Relaxed structures: R-3m BaGeF6(11-20) on R-3m GeSb2Te4(0001)

3 cells of BaGeF6(11-20) on 6 of GeSb2Te4(0001), with [0001] along [10-10]; the film is strained by +4.5% and +1.5% in the plane and −1.7% along its normal. The learned potential PET-MAD placed the film on the substrate, for up to three pairs of terminations. DFT then relaxed up to 6 Å on each side of the interface, with the rest of the substrate held and the rest of the film rigid, and the same atoms of each slab alone.

The interface (15 Ba, 90 F, 27 Ge, 24 Sb and 48 Te atoms), relaxed in r2SCAN+rVV10:
204
Lattice="0 7.3783 0 -12.7795 0 0 0 0 57.6" pbc="T T F"
Te -12.777 2.46 6.701
Te -8.518 2.46 6.701
Te -4.258 2.46 6.701
Te -10.648 6.149 6.701
Te -6.388 6.149 6.701
Te -2.128 6.149 6.701
Sb -10.644 1.232 8.4
Sb -6.384 1.232 8.4
Sb -2.124 1.232 8.4
Sb -12.774 4.921 8.4
Sb -8.514 4.921 8.4
Sb -4.254 4.921 8.4
Te -12.778 0.002 10.41
Te -8.518 0.002 10.41
Te -4.258 0.002 10.41
Te -10.648 3.692 10.41
Te -6.388 3.692 10.41
Te -2.129 3.692 10.41
Ge -8.52 2.459 12.067
Ge -4.26 2.459 12.067
Ge 0 2.459 12.067
Ge -10.65 6.149 12.067
Ge -6.39 6.149 12.067
Ge -2.13 6.149 12.067
Te -10.65 1.23 13.756
Te -6.39 1.23 13.756
Te -2.13 1.23 13.756
Te -8.52 4.919 13.756
Te -4.26 4.919 13.756
Te 0 4.919 13.756
Sb -8.52 0 15.764
Sb -4.26 0 15.764
Sb 0 0 15.764
Sb -10.65 3.689 15.764
Sb -6.39 3.689 15.764
Sb -2.13 3.689 15.764
Te -8.52 2.459 17.464
Te -4.26 2.459 17.464
Te 0 2.459 17.464
Te -10.65 6.149 17.464
Te -6.39 6.149 17.464
Te -2.13 6.149 17.464
Te -10.65 1.23 20.42
Te -6.39 1.23 20.42
Te -2.13 1.23 20.42
Te -8.52 4.919 20.42
Te -4.26 4.919 20.42
Te 0 4.919 20.42
Sb -8.52 0 22.12
Sb -4.26 0 22.12
Sb 0 0 22.12
Sb -10.65 3.689 22.12
Sb -6.39 3.689 22.12
Sb -2.13 3.689 22.12
Te -8.52 2.459 24.128
Te -4.26 2.459 24.128
Te 0 2.459 24.128
Te -10.65 6.149 24.128
Te -6.39 6.149 24.128
Te -2.13 6.149 24.128
Ge -10.65 1.23 25.817
Ge -6.39 1.23 25.817
Ge -2.13 1.23 25.817
Ge -8.52 4.919 25.817
Ge -4.26 4.919 25.817
Ge 0 4.919 25.817
Te -4.263 0.024 27.522
Te -0.009 0.01 27.484
Te -10.63 3.706 27.496
Te -6.379 3.701 27.481
Te -2.14 3.694 27.522
Te -8.527 7.368 27.499
Sb -8.532 2.463 29.513
Sb -4.233 2.472 29.506
Sb -0.001 2.474 29.496
Sb -10.64 6.137 29.496
Sb -6.404 6.168 29.526
Sb -2.14 6.173 29.517
Te -6.399 1.224 31.233
Te -10.62 1.268 31.213
Te -2.092 1.284 31.165
Te -8.556 4.907 31.166
Te -0.022 4.917 31.211
Te -4.261 4.977 31.233
F -3.777 2.979 33.942
F -6.871 3.295 33.93
F -12.399 0.598 33.962
F -11.043 5.682 33.967
F -2.61 0.562 34.085
F -8.029 5.713 34.072
F -0.433 5.769 35.149
Ge -11.717 6.832 35.139
F -10.219 0.513 35.157
F -4.779 0.925 35.206
Ge -3.207 1.844 35.181
F -1.645 2.792 35.163
F -9.009 3.485 35.158
Ge -7.444 4.43 35.173
F -5.872 5.35 35.2
Ba -7.466 0.75 35.27
Ba -11.716 3.14 35.263
Ba -3.186 5.525 35.275
F -12.408 0.527 36.441
F -3.845 3.014 36.43
F -6.811 3.261 36.428
F -11.028 5.756 36.44
F -2.582 0.785 36.516
F -8.064 5.49 36.511
F -6.072 0.531 37.578
F -8.856 0.83 37.569
F -10.317 2.992 37.564
F -0.332 3.288 37.567
F -1.797 5.451 37.571
F -4.586 5.747 37.576
F -3.895 0.543 38.826
Ba -1.068 0.676 38.773
F -11.027 0.829 38.803
Ge -9.588 1.911 38.821
F -8.148 2.992 38.804
Ba -5.327 3.139 38.769
F -2.503 3.289 38.804
Ge -1.063 4.37 38.822
F -12.404 5.452 38.813
Ba -9.583 5.604 38.771
F -6.756 5.737 38.815
Ge -5.326 6.83 38.822
F -6.048 0.535 40.068
F -8.863 0.827 40.068
F -10.308 2.995 40.068
F -0.343 3.287 40.068
F -1.788 5.454 40.068
F -4.603 5.746 40.068
F -12.439 0.531 41.128
F -2.474 0.826 41.13
F -3.919 2.99 41.128
F -6.734 3.285 41.13
F -8.179 5.45 41.128
F -10.994 5.745 41.13
F -10.306 0.574 42.388
Ba -7.455 0.678 42.384
F -4.611 0.791 42.389
Ge -3.196 1.91 42.387
F -1.786 3.033 42.388
Ba -11.715 3.137 42.384
F -8.871 3.251 42.389
Ge -7.456 4.369 42.387
F -6.046 5.493 42.388
Ba -3.195 5.597 42.384
F -0.351 5.71 42.389
Ge -11.716 6.829 42.387
F -12.438 0.535 43.641
F -2.473 0.827 43.642
F -3.918 2.995 43.641
F -6.733 3.287 43.642
F -8.178 5.454 43.641
F -10.993 5.746 43.642
F -6.049 0.531 44.702
F -8.864 0.826 44.704
F -10.309 2.99 44.702
F -0.344 3.285 44.704
F -1.789 5.45 44.702
F -4.604 5.745 44.704
Ge -9.587 1.908 45.946
Ge -1.067 4.368 45.946
Ge -5.327 6.827 45.946
F -3.892 0.535 45.962
Ba -1.067 0.675 46.027
F -11.025 0.825 45.967
F -8.152 2.994 45.962
Ba -5.327 3.135 46.027
F -2.505 3.284 45.967
F -12.412 5.453 45.962
Ba -9.587 5.594 46.027
F -6.765 5.744 45.967
F -6.054 0.536 47.198
F -8.857 0.825 47.2
F -10.314 2.996 47.198
F -0.337 3.285 47.2
F -1.795 5.455 47.198
F -4.597 5.744 47.2
F -12.359 0.55 48.359
F -2.56 0.785 48.357
F -3.839 3.01 48.359
F -6.82 3.244 48.357
F -8.099 5.469 48.359
F -11.08 5.704 48.357
Ba -7.458 0.664 49.494
Ba -11.717 3.123 49.494
Ba -3.198 5.583 49.494
F -10.161 0.4 49.631
F -4.755 0.932 49.636
F -1.642 2.86 49.631
F -9.015 3.392 49.636
F -5.901 5.319 49.631
F -0.496 5.851 49.636
Ge -3.199 1.896 49.664
Ge -7.458 4.356 49.664
Ge -11.718 6.815 49.664
F -12.305 0.632 50.84
F -2.607 0.701 50.838
F -3.785 3.091 50.84
F -6.866 3.161 50.838
F -11.126 5.62 50.838
F -8.045 5.551 50.84

The strained slab of R-3m BaGeF6(11-20) alone (15 Ba, 90 F and 15 Ge atoms), relaxed in r2SCAN+rVV10:
120
Lattice="0 7.3783 0 -12.7795 0 0 0 0 30.24" pbc="T T F"
F -12.305 0.642 6.667
F -2.606 0.712 6.668
F -3.782 3.103 6.667
F -6.865 3.172 6.667
F -11.122 5.633 6.668
F -8.041 5.562 6.666
Ge -3.196 1.907 7.843
Ge -7.455 4.367 7.843
Ge -11.716 6.826 7.843
F -10.159 0.413 7.875
F -4.754 0.943 7.872
F -1.639 2.87 7.876
F -9.013 3.404 7.872
F -5.898 5.329 7.874
F -0.492 5.859 7.871
Ba -7.456 0.675 8.013
Ba -11.716 3.135 8.013
Ba -3.196 5.593 8.013
F -12.358 0.56 9.149
F -2.557 0.794 9.15
F -3.836 3.021 9.148
F -6.816 3.254 9.149
F -8.096 5.481 9.148
F -11.074 5.715 9.15
F -6.053 0.547 10.307
F -8.855 0.835 10.307
F -10.311 3.007 10.306
F -0.335 3.294 10.307
F -1.792 5.466 10.307
F -4.596 5.753 10.307
F -3.889 0.545 11.542
Ba -1.066 0.686 11.484
F -11.022 0.837 11.539
F -8.149 3.005 11.541
Ba -5.326 3.145 11.484
F -2.503 3.296 11.54
F -12.408 5.464 11.54
Ba -9.585 5.605 11.484
F -6.762 5.756 11.541
Ge -9.584 1.92 11.56
Ge -1.065 4.379 11.559
Ge -5.324 6.839 11.56
F -6.047 0.545 12.802
F -8.862 0.837 12.802
F -10.307 3.005 12.802
F -0.342 3.297 12.802
F -1.787 5.464 12.802
F -4.602 5.756 12.802
F -12.438 0.541 13.862
F -2.473 0.836 13.865
F -3.918 3 13.862
F -6.733 3.295 13.865
F -8.178 5.459 13.862
F -10.993 5.755 13.865
F -10.305 0.584 15.122
Ba -7.454 0.688 15.119
F -4.61 0.801 15.123
Ge -3.195 1.919 15.122
F -1.785 3.043 15.122
Ba -11.714 3.147 15.119
F -8.87 3.26 15.123
Ge -7.455 4.379 15.122
F -6.045 5.502 15.122
Ba -3.194 5.607 15.119
F -0.35 5.72 15.123
Ge -11.715 6.838 15.122
F -12.437 0.545 16.376
F -2.472 0.837 16.376
F -3.917 3.005 16.376
F -6.732 3.297 16.376
F -8.177 5.464 16.376
F -10.992 5.756 16.376
F -6.048 0.541 17.436
F -8.863 0.836 17.439
F -10.308 3 17.436
F -0.343 3.295 17.439
F -1.788 5.459 17.436
F -4.603 5.755 17.439
F -3.891 0.544 18.696
F -11.024 0.835 18.702
Ge -9.586 1.918 18.681
F -8.151 3.004 18.696
F -2.504 3.294 18.702
Ge -1.066 4.378 18.681
F -12.411 5.463 18.696
F -6.764 5.754 18.702
Ge -5.326 6.837 18.681
Ba -1.066 0.685 18.761
Ba -5.326 3.144 18.761
Ba -9.586 5.604 18.761
F -6.053 0.546 19.933
F -8.856 0.835 19.934
F -10.313 3.006 19.933
F -0.336 3.294 19.934
F -1.794 5.465 19.933
F -4.596 5.754 19.934
F -12.358 0.56 21.093
F -2.559 0.795 21.091
F -3.838 3.019 21.093
F -6.819 3.254 21.091
F -8.098 5.479 21.093
F -11.079 5.714 21.091
Ba -7.457 0.674 22.229
Ba -11.716 3.133 22.229
Ba -3.197 5.593 22.229
F -10.16 0.41 22.365
F -4.754 0.942 22.37
Ge -3.197 1.906 22.399
F -1.641 2.869 22.365
F -9.014 3.401 22.37
Ge -7.457 4.365 22.399
F -5.9 5.329 22.365
F -0.495 5.861 22.37
Ge -11.717 6.825 22.399
F -12.304 0.642 23.574
F -2.606 0.711 23.573
F -3.784 3.101 23.574
F -6.865 3.17 23.573
F -11.125 5.63 23.573
F -8.044 5.561 23.574
